Relaxed structures: Cs2NiF5

In Cs2NiF5, every F atom was replaced by H, Cl or Br. Each began in the structure of Cs2NiF5, and the atoms and the lattice relaxed within its symmetry.

Cs2NiF5 (P4/mmm), spin-polarized, relaxed in HISS (our DFT code):
{"group": "P4/mmm", "cell": {"a": 6.413, "c": 4.093}, "sites": [["Cs", "2e", 0, 0.5, 0.5], ["F", "1b", 0, 0, 0.5], ["F", "4j", 0.1979, 0.1979, 0], ["Ni", "1a", 0, 0, 0]]}

Cs2NiF5 (P4/mmm), spin-polarized, relaxed in LDA+U (SIESTA):
{"group": "P4/mmm", "cell": {"a": 6.195, "c": 3.93}, "sites": [["Cs", "2e", 0, 0.5, 0.5], ["F", "1b", 0, 0, 0.5], ["F", "4j", 0.2127, 0.2127, 0], ["Ni", "1a", 0, 0, 0]]}

Cs2NiH5 (P4/mmm), unstable to distortion according to a learned potential, relaxed in PBEsol (our DFT code):
{"group": "P4/mmm", "cell": {"a": 6.27, "c": 3.732}, "sites": [["Cs", "2e", 0, 0.5, 0.5], ["H", "1b", 0, 0, 0.5], ["H", "4j", 0.1721, 0.1721, 0], ["Ni", "1a", 0, 0, 0]]}

Cs2NiH5 (P4/mmm), unstable to distortion according to a learned potential, relaxed in r2SCAN+rVV10 (our DFT code):
{"group": "P4/mmm", "cell": {"a": 6.313, "c": 3.747}, "sites": [["Cs", "2e", 0, 0.5, 0.5], ["H", "1b", 0, 0, 0.5], ["H", "4j", 0.1706, 0.1706, 0], ["Ni", "1a", 0, 0, 0]]}

Cs2NiH5 (P4/mmm), unstable to distortion according to a learned potential, relaxed in HSE06 (our DFT code):
{"group": "P4/mmm", "cell": {"a": 6.36, "c": 3.798}, "sites": [["Cs", "2e", 0, 0.5, 0.5], ["H", "1b", 0, 0, 0.5], ["H", "4j", 0.17, 0.17, 0], ["Ni", "1a", 0, 0, 0]]}

Cs2NiH5 (P4/mmm), unstable to distortion according to a learned potential, relaxed in HISS (our DFT code):
{"group": "P4/mmm", "cell": {"a": 6.347, "c": 3.751}, "sites": [["Cs", "2e", 0, 0.5, 0.5], ["H", "1b", 0, 0, 0.5], ["H", "4j", 0.1695, 0.1695, 0], ["Ni", "1a", 0, 0, 0]]}

Cs2NiCl5 (P4/mmm), spin-polarized, relaxed in PBEsol (our DFT code):
{"group": "P4/mmm", "cell": {"a": 7.105, "c": 4.901}, "sites": [["Cl", "1b", 0, 0, 0.5], ["Cl", "4j", 0.2199, 0.2199, 0], ["Cs", "2e", 0, 0.5, 0.5], ["Ni", "1a", 0, 0, 0]]}

Cs2NiCl5 (P4/mmm), spin-polarized, relaxed in r2SCAN+rVV10 (our DFT code):
{"group": "P4/mmm", "cell": {"a": 7.044, "c": 5.006}, "sites": [["Cl", "1b", 0, 0, 0.5], ["Cl", "4j", 0.2242, 0.2242, 0], ["Cs", "2e", 0, 0.5, 0.5], ["Ni", "1a", 0, 0, 0]]}

Cs2NiCl5 (P4/mmm), spin-polarized, relaxed in HSE06 (our DFT code):
{"group": "P4/mmm", "cell": {"a": 7.247, "c": 5.104}, "sites": [["Cl", "1b", 0, 0, 0.5], ["Cl", "4j", 0.2176, 0.2176, 0], ["Cs", "2e", 0, 0.5, 0.5], ["Ni", "1a", 0, 0, 0]]}

Cs2NiCl5 (P4/mmm), spin-polarized, relaxed in HISS (our DFT code):
{"group": "P4/mmm", "cell": {"a": 7.158, "c": 5.091}, "sites": [["Cl", "1b", 0, 0, 0.5], ["Cl", "4j", 0.219, 0.219, 0], ["Cs", "2e", 0, 0.5, 0.5], ["Ni", "1a", 0, 0, 0]]}

Cs2NiBr5 (P4/mmm), spin-polarized, relaxed in PBEsol (our DFT code):
{"group": "P4/mmm", "cell": {"a": 7.358, "c": 5.191}, "sites": [["Br", "1b", 0, 0, 0.5], ["Br", "4j", 0.2272, 0.2272, 0], ["Cs", "2e", 0, 0.5, 0.5], ["Ni", "1a", 0, 0, 0]]}

Cs2NiBr5 (P4/mmm), spin-polarized, relaxed in r2SCAN+rVV10 (our DFT code):
{"group": "P4/mmm", "cell": {"a": 7.324, "c": 5.293}, "sites": [["Br", "1b", 0, 0, 0.5], ["Br", "4j", 0.2313, 0.2313, 0], ["Cs", "2e", 0, 0.5, 0.5], ["Ni", "1a", 0, 0, 0]]}

Cs2NiBr5 (P4/mmm), spin-polarized, relaxed in HSE06 (our DFT code):
{"group": "P4/mmm", "cell": {"a": 7.541, "c": 5.416}, "sites": [["Br", "1b", 0, 0, 0.5], ["Br", "4j", 0.2249, 0.2249, 0], ["Cs", "2e", 0, 0.5, 0.5], ["Ni", "1a", 0, 0, 0]]}

Cs2NiBr5 (P4/mmm), spin-polarized, relaxed in HISS (our DFT code):
{"group": "P4/mmm", "cell": {"a": 7.449, "c": 5.408}, "sites": [["Br", "1b", 0, 0, 0.5], ["Br", "4j", 0.227, 0.227, 0], ["Cs", "2e", 0, 0.5, 0.5], ["Ni", "1a", 0, 0, 0]]}

Cs2NiBr5 (started in P4/mmm), spin-polarized, relaxed in LDA+U (SIESTA):
{"group": "I4/mmm", "cell": {"a": 9.857, "c": 10.453}, "sites": [["Br", "4e", 0, 0, 0.25], ["Br", "8i", 0, 0.2465, 0], ["Br", "8j", 0, 0.2467, 0.5], ["Cs", "8f", 0.25, 0.25, 0.25], ["Ni", "2a", 0, 0, 0], ["Ni", "2b", 0, 0, 0.5]]}
